Relaxed structures from a DFT study of CN adsorbed on Co(0001)

They can include metastable forms and reference structures, such as a clean host or a free molecule. Learned potentials proposed many of the starting structures, and made any amorphous part.

A slab (CCo64N, net moment 103.7 μB), relaxed in rev-vdW-DF2 with the first 32 atoms held:
66
Lattice="9.913 0 0 -4.9565 8.5849 0 0 0 20" pbc="T T F"
Co 0 1.431 6
Co 2.478 1.431 6
Co 4.957 1.431 6
Co 7.435 1.431 6
Co -1.239 3.577 6
Co 1.239 3.577 6
Co 3.717 3.577 6
Co 6.196 3.577 6
Co -2.478 5.723 6
Co 0 5.723 6
Co 2.478 5.723 6
Co 4.957 5.723 6
Co -3.717 7.87 6
Co -1.239 7.87 6
Co 1.239 7.87 6
Co 3.717 7.87 6
Co 1.239 0.715 8.001
Co 3.717 0.715 8.001
Co 6.196 0.715 8.001
Co 8.674 0.715 8.001
Co 0 2.862 8.001
Co 2.478 2.862 8.001
Co 4.957 2.862 8.001
Co 7.435 2.862 8.001
Co -1.239 5.008 8.001
Co 1.239 5.008 8.001
Co 3.717 5.008 8.001
Co 6.196 5.008 8.001
Co -2.478 7.154 8.001
Co 0 7.154 8.001
Co 2.478 7.154 8.001
Co 4.957 7.154 8.001
Co 4.979 1.429 10.014
Co 7.451 1.424 10.036
Co -1.225 3.566 10.036
Co 1.24 3.579 10.033
Co 3.725 3.571 10.027
Co 6.207 3.57 10.026
Co -2.465 5.704 10.014
Co 2.483 5.72 10.039
Co 4.965 5.72 10.027
Co -1.227 7.863 10.047
Co 3.716 7.867 10.033
Co 0.026 1.416 10.07
Co 2.473 1.425 10.054
Co 0.005 5.736 10.055
Co -3.715 7.877 10.054
Co 1.231 7.859 10.055
Co 6.233 0.725 11.972
Co 8.692 0.706 11.983
Co 3.763 0.829 11.963
Co 0.017 2.851 11.983
Co 2.472 2.909 11.965
Co 4.968 2.873 11.958
Co 7.443 2.857 11.974
Co -1.228 4.971 11.972
Co 1.235 5.02 11.979
Co 3.719 5.007 11.974
Co 6.191 4.992 11.958
Co -2.553 7.058 11.963
Co 4.912 7.135 11.965
Co 2.466 7.152 11.979
Co 1.275 0.695 12.128
Co -0.004 7.157 12.111
C -1.274 7.889 13.302
N -2.352 8.512 13.463

A slab (CCo64N, net moment 103.7 μB), relaxed in rev-vdW-DF2 with the first 32 atoms held:
66
Lattice="9.913 0 0 -4.9565 8.5849 0 0 0 20" pbc="T T F"
Co 0 1.431 6
Co 2.478 1.431 6
Co 4.957 1.431 6
Co 7.435 1.431 6
Co -1.239 3.577 6
Co 1.239 3.577 6
Co 3.717 3.577 6
Co 6.196 3.577 6
Co -2.478 5.723 6
Co 0 5.723 6
Co 2.478 5.723 6
Co 4.957 5.723 6
Co -3.717 7.87 6
Co -1.239 7.87 6
Co 1.239 7.87 6
Co 3.717 7.87 6
Co 1.239 0.715 8.001
Co 3.717 0.715 8.001
Co 6.196 0.715 8.001
Co 8.674 0.715 8.001
Co 0 2.862 8.001
Co 2.478 2.862 8.001
Co 4.957 2.862 8.001
Co 7.435 2.862 8.001
Co -1.239 5.008 8.001
Co 1.239 5.008 8.001
Co 3.717 5.008 8.001
Co 6.196 5.008 8.001
Co -2.478 7.154 8.001
Co 0 7.154 8.001
Co 2.478 7.154 8.001
Co 4.957 7.154 8.001
Co 0.022 1.429 10.015
Co 2.494 1.425 10.036
Co -1.233 3.572 10.027
Co 1.25 3.571 10.026
Co 3.73 3.567 10.036
Co 6.196 3.58 10.033
Co -2.474 5.721 10.039
Co 0.008 5.721 10.027
Co 2.491 5.705 10.014
Co -1.241 7.868 10.033
Co 3.728 7.863 10.048
Co 4.982 1.416 10.071
Co 7.428 1.426 10.054
Co 4.96 5.736 10.055
Co -3.727 7.86 10.055
Co 1.24 7.878 10.054
Co 1.275 0.726 11.972
Co 3.733 0.707 11.983
Co 8.717 0.83 11.964
Co 0.01 2.874 11.958
Co 2.485 2.858 11.974
Co 4.972 2.852 11.983
Co 7.427 2.91 11.966
Co -1.239 5.008 11.974
Co 1.233 4.993 11.958
Co 3.727 4.971 11.972
Co 6.19 5.021 11.979
Co -0.046 7.136 11.966
Co 2.402 7.059 11.964
Co -2.492 7.153 11.979
Co 6.23 0.695 12.129
Co 4.95 7.158 12.112
C 3.684 7.89 13.304
N 2.606 8.511 13.468

A slab (CCo64N, net moment 103.8 μB), relaxed in rev-vdW-DF2 with the first 32 atoms held:
66
Lattice="9.913 0 0 -4.9565 8.5849 0 0 0 20" pbc="T T F"
Co 0 1.431 6
Co 2.478 1.431 6
Co 4.957 1.431 6
Co 7.435 1.431 6
Co -1.239 3.577 6
Co 1.239 3.577 6
Co 3.717 3.577 6
Co 6.196 3.577 6
Co -2.478 5.723 6
Co 0 5.723 6
Co 2.478 5.723 6
Co 4.957 5.723 6
Co -3.717 7.87 6
Co -1.239 7.87 6
Co 1.239 7.87 6
Co 3.717 7.87 6
Co 1.239 0.715 8.001
Co 3.717 0.715 8.001
Co 6.196 0.715 8.001
Co 8.674 0.715 8.001
Co 0 2.862 8.001
Co 2.478 2.862 8.001
Co 4.957 2.862 8.001
Co 7.435 2.862 8.001
Co -1.239 5.008 8.001
Co 1.239 5.008 8.001
Co 3.717 5.008 8.001
Co 6.196 5.008 8.001
Co -2.478 7.154 8.001
Co 0 7.154 8.001
Co 2.478 7.154 8.001
Co 4.957 7.154 8.001
Co 2.475 1.423 10.033
Co 4.948 1.431 10.014
Co -1.227 3.58 10.035
Co 1.237 3.565 10.031
Co 3.721 3.57 10.028
Co 6.204 3.573 10.029
Co -2.468 5.721 10.039
Co 2.482 5.704 10.013
Co 4.964 5.719 10.029
Co -3.701 7.866 10.036
Co 1.243 7.864 10.045
Co -0.009 1.416 10.052
Co 7.453 1.425 10.059
Co 0.011 5.74 10.064
Co -1.214 7.859 10.064
Co 3.728 7.875 10.06
Co 1.229 0.703 11.981
Co 3.678 0.731 11.966
Co 6.138 0.816 11.969
Co -0.013 2.848 11.978
Co 2.476 2.855 11.972
Co 4.954 2.873 11.96
Co 7.445 2.898 11.975
Co -1.225 5.019 11.978
Co 1.237 4.957 11.966
Co 3.732 4.991 11.96
Co 6.205 5.008 11.973
Co 2.539 7.043 11.971
Co 4.998 7.136 11.975
Co -2.457 7.15 11.98
Co 8.669 0.706 12.125
Co 0.032 7.17 12.114
C 2.452 8.564 13.331
N 1.37 7.94 13.452

A slab (CCo64N, net moment 103.8 μB), relaxed in rev-vdW-DF2 with the first 32 atoms held:
66
Lattice="9.913 0 0 -4.9565 8.5849 0 0 0 20" pbc="T T F"
Co 0 1.431 6
Co 2.478 1.431 6
Co 4.957 1.431 6
Co 7.435 1.431 6
Co -1.239 3.577 6
Co 1.239 3.577 6
Co 3.717 3.577 6
Co 6.196 3.577 6
Co -2.478 5.723 6
Co 0 5.723 6
Co 2.478 5.723 6
Co 4.957 5.723 6
Co -3.717 7.87 6
Co -1.239 7.87 6
Co 1.239 7.87 6
Co 3.717 7.87 6
Co 1.239 0.715 8.001
Co 3.717 0.715 8.001
Co 6.196 0.715 8.001
Co 8.674 0.715 8.001
Co 0 2.862 8.001
Co 2.478 2.862 8.001
Co 4.957 2.862 8.001
Co 7.435 2.862 8.001
Co -1.239 5.008 8.001
Co 1.239 5.008 8.001
Co 3.717 5.008 8.001
Co 6.196 5.008 8.001
Co -2.478 7.154 8.001
Co 0 7.154 8.001
Co 2.478 7.154 8.001
Co 4.957 7.154 8.001
Co 0.009 1.44 10.036
Co 2.474 1.425 10.032
Co 4.956 1.431 10.028
Co 7.44 1.433 10.028
Co -1.232 3.581 10.039
Co 3.717 3.564 10.013
Co 6.2 3.58 10.029
Co -2.466 5.726 10.036
Co 2.479 5.724 10.045
Co -1.246 7.868 10.032
Co 1.228 7.876 10.013
Co 1.247 3.599 10.064
Co 0.023 5.719 10.064
Co 4.964 5.736 10.06
Co -3.731 7.862 10.052
Co 3.732 7.87 10.06
Co 1.225 0.708 11.98
Co 3.713 0.713 11.972
Co 6.191 0.732 11.96
Co 8.682 0.756 11.975
Co 2.474 2.816 11.966
Co 4.968 2.849 11.96
Co 0.011 2.877 11.979
Co 7.442 2.866 11.973
Co 3.778 4.902 11.97
Co -1.22 5.01 11.979
Co 6.235 4.994 11.975
Co -2.492 7.146 11.98
Co -0.042 7.173 11.966
Co 2.417 7.259 11.969
Co 1.27 5.026 12.114
Co 4.949 7.15 12.125
C 3.689 6.423 13.33
N 2.607 5.798 13.451
